Relaxed structures: Fm-3m RbCl(100) on P21/c HfO2(11-1)

4 cells of RbCl(100) on 2 of HfO2(11-1), with [001] along [101]; the film is strained by +2.6% and −1.0% in the plane and +0.1% along its normal. The learned potential PET-MAD placed the film on the substrate, for up to three pairs of terminations. DFT then relaxed up to 6 Å on each side of the interface, with the rest of the substrate held and the rest of the film rigid, and the same atoms of each slab alone.

The interface (24 Cl, 48 Hf, 96 O and 24 Rb atoms), relaxed in r2SCAN+rVV10:
192
Lattice="6.7011 0 0 -0.268 13.0119 0 0 0 50.4" pbc="T T F"
O 4.355 2.137 6.85
O 0.871 8.643 6.85
O 1.393 1.304 7.297
O 4.61 7.81 7.297
O 6.086 4.485 7.396
O 2.601 10.991 7.396
Hf 6.097 2.254 7.746
Hf 2.613 8.76 7.746
O 5.948 0.157 7.8
O 2.463 6.662 7.8
O 3.078 4.288 7.959
Hf 4.458 5.872 8.02
O 6.294 10.794 7.959
Hf 0.974 12.378 8.02
Hf 2.988 2.244 8.281
Hf 1.156 5.16 8.306
Hf 6.205 8.75 8.281
Hf 4.373 11.666 8.306
O 3.2 0.106 8.804
O 6.416 6.612 8.804
O 1.008 3.191 9.009
O 4.224 9.697 9.009
O 4.912 2.403 9.341
O 1.428 8.909 9.341
O 4.22 6.134 9.981
O 0.735 12.64 9.981
O 1.455 5.437 10.364
O 4.672 11.943 10.364
O 2.738 2.02 10.581
O 5.955 8.526 10.581
Hf 6.169 6.36 10.905
Hf 2.684 12.866 10.905
Hf 1.229 3.392 11.144
O 5.993 4.32 11.06
Hf 4.445 9.898 11.144
O 2.509 10.826 11.06
Hf 4.686 2.76 11.334
Hf 1.202 9.266 11.334
O 6.627 1.845 11.447
O 3.143 8.351 11.447
Hf 2.943 6.339 11.611
Hf 6.16 12.845 11.611
O 3.189 4.167 11.909
O 6.406 10.673 11.909
O 4.451 0.744 12.118
O 0.967 7.249 12.118
O 4.879 6.458 12.489
O 1.394 12.964 12.489
O 1.018 3.814 13.158
O 4.235 10.32 13.158
O 4.93 3.023 13.528
O 1.446 9.529 13.528
O 2.709 6.116 13.737
O 5.926 12.622 13.737
Hf 2.956 3.932 14.047
Hf 6.173 10.438 14.047
O 2.761 1.908 14.187
O 5.977 8.414 14.187
Hf 4.698 1.02 14.307
Hf 1.214 7.525 14.307
Hf 1.467 0.35 14.478
Hf 4.683 6.856 14.478
O -0.08 5.967 14.598
O 3.136 12.473 14.598
Hf 6.426 3.943 14.738
Hf 2.941 10.449 14.738
O -0.029 1.759 15.048
O 3.188 8.265 15.048
O 4.452 4.853 15.256
O 0.967 11.358 15.256
O 1.662 4.062 15.627
O 4.879 10.568 15.627
O 4.503 1.417 16.296
O 1.018 7.923 16.296
O 1.714 0.626 16.667
O 4.93 7.132 16.667
O 6.194 3.72 16.875
O 2.709 10.225 16.875
Hf 6.441 1.535 17.185
Hf 2.956 8.041 17.185
O 2.761 6.017 17.325
O 5.977 12.523 17.325
Hf 4.698 5.129 17.445
Hf 1.214 11.635 17.445
Hf 1.467 4.459 17.616
Hf 4.683 10.965 17.616
O 3.404 3.57 17.736
O -0.08 10.076 17.736
Hf 3.209 1.546 17.876
Hf 6.426 8.052 17.876
O -0.029 5.868 18.186
O 3.188 12.374 18.186
O 1.235 2.456 18.395
O 4.452 8.962 18.395
O 5.147 1.665 18.765
O 1.662 8.171 18.765
O 4.503 5.526 19.434
O 1.018 12.032 19.434
O 1.706 4.753 19.835
O 4.912 11.243 19.793
O 2.974 1.327 20.016
O 6.191 7.814 20.018
Hf 6.426 5.648 20.344
Hf 2.953 12.157 20.298
O 6.235 3.636 20.473
O 2.745 10.145 20.479
Hf 1.467 2.731 20.608
Hf 4.694 9.224 20.576
O 0.17 1.165 20.836
Hf 4.944 2.087 20.765
Hf 1.447 8.598 20.766
O 3.384 7.672 20.863
Hf 3.238 5.646 21.044
Hf 6.414 12.144 20.988
O 3.431 3.467 21.346
O -0.066 9.971 21.313
O 4.712 0.045 21.531
O 1.229 6.555 21.582
O 1.659 12.403 21.881
O 5.178 5.834 21.995
O 1.242 3.041 22.62
O 4.472 9.558 22.564
O 5.191 2.241 22.888
O 1.64 8.832 22.906
O 6.187 11.875 23.075
O 2.976 5.393 23.158
Hf 3.228 3.228 23.541
Hf 5.02 0.305 23.592
Hf 1.496 6.833 23.619
Hf 6.373 9.745 23.599
Hf 1.477 12.631 23.83
O 6.27 7.7 23.925
O 3.42 11.792 23.871
O 3.131 1.193 24.019
Hf 4.909 6.097 24.049
Hf 3.228 9.751 24.116
Hf 0.112 3.175 24.318
O 0.242 5.348 24.304
O 0.139 0.94 24.498
O 4.823 4.074 24.537
O 3.251 7.567 24.499
O 1.26 10.737 24.606
O 5.005 9.916 25.046
O 1.95 3.432 25.055
Cl 4.565 5.932 26.866
Cl 6.555 2.617 27.074
Rb 1.119 5.604 27.149
Rb 0.039 11.925 27.105
Rb 3.414 2.509 27.163
Cl 3.402 12.33 27.157
Cl 1.059 8.778 27.297
Rb 4.341 8.972 27.481
Rb 0.437 2.388 30.386
Cl 3.788 2.468 30.436
Cl 0.732 5.625 30.414
Rb 4.092 5.689 30.377
Cl 0.279 12.153 30.387
Rb 3.631 12.207 30.402
Rb 0.67 8.898 30.475
Cl 4.008 8.933 30.59
Cl 0.625 2.411 33.704
Rb 3.975 2.411 33.704
Rb 0.557 5.664 33.704
Cl 3.908 5.664 33.704
Cl 0.49 8.917 33.704
Rb 3.841 8.917 33.704
Rb 0.423 12.17 33.704
Cl 3.774 12.17 33.704
Rb 0.625 2.411 36.984
Cl 3.975 2.411 36.984
Cl 0.557 5.664 36.984
Rb 3.908 5.664 36.984
Rb 0.49 8.917 36.984
Cl 3.841 8.917 36.984
Cl 0.423 12.17 36.984
Rb 3.774 12.17 36.984
Cl 0.619 2.411 40.272
Rb 3.987 2.42 40.267
Rb 0.57 5.673 40.267
Cl 3.902 5.664 40.272
Cl 0.485 8.917 40.272
Rb 3.853 8.926 40.267
Rb 0.436 12.179 40.267
Cl 3.768 12.17 40.272
Rb 0.625 2.412 43.529
Cl 3.975 2.41 43.531
Cl 0.558 5.663 43.531
Rb 3.909 5.665 43.529
Rb 0.491 8.918 43.529
Cl 3.841 8.916 43.531
Cl 0.424 12.169 43.531
Rb 3.775 12.171 43.529

The strained slab of Fm-3m RbCl(100) alone (24 Cl and 24 Rb atoms), relaxed in r2SCAN+rVV10:
48
Lattice="6.7011 0 0 -0.268 13.0119 0 0 0 30.24" pbc="T T F"
Cl 0.66 2.42 6.945
Rb 4.013 2.422 6.95
Cl 3.945 5.68 6.942
Cl 0.526 8.928 6.937
Rb 3.881 8.93 6.931
Cl 3.809 12.184 6.945
Rb 0.587 5.668 6.953
Rb 0.459 12.173 6.961
Rb 0.658 2.406 10.199
Cl 4.007 2.41 10.193
Cl 0.578 5.66 10.195
Rb 3.931 5.661 10.197
Rb 0.517 8.91 10.192
Cl 3.864 8.914 10.184
Cl 0.455 12.166 10.195
Rb 3.806 12.167 10.2
Cl 0.646 2.401 13.481
Rb 3.997 2.401 13.481
Rb 0.579 5.654 13.481
Cl 3.93 5.654 13.481
Cl 0.512 8.907 13.481
Rb 3.862 8.907 13.481
Rb 0.445 12.16 13.481
Cl 3.796 12.16 13.481
Rb 0.646 2.401 16.761
Cl 3.997 2.401 16.761
Cl 0.579 5.654 16.761
Rb 3.93 5.654 16.761
Rb 0.512 8.907 16.761
Cl 3.862 8.907 16.761
Cl 0.445 12.16 16.761
Rb 3.796 12.16 16.761
Cl 0.64 2.402 20.049
Rb 4.009 2.41 20.044
Rb 0.591 5.663 20.044
Cl 3.924 5.655 20.049
Cl 0.506 8.908 20.049
Rb 3.875 8.916 20.044
Rb 0.457 12.169 20.044
Cl 3.79 12.161 20.049
Rb 0.647 2.402 23.306
Cl 3.997 2.401 23.309
Cl 0.579 5.654 23.309
Rb 3.931 5.655 23.306
Rb 0.513 8.908 23.306
Cl 3.863 8.906 23.309
Cl 0.445 12.159 23.309
Rb 3.797 12.161 23.306
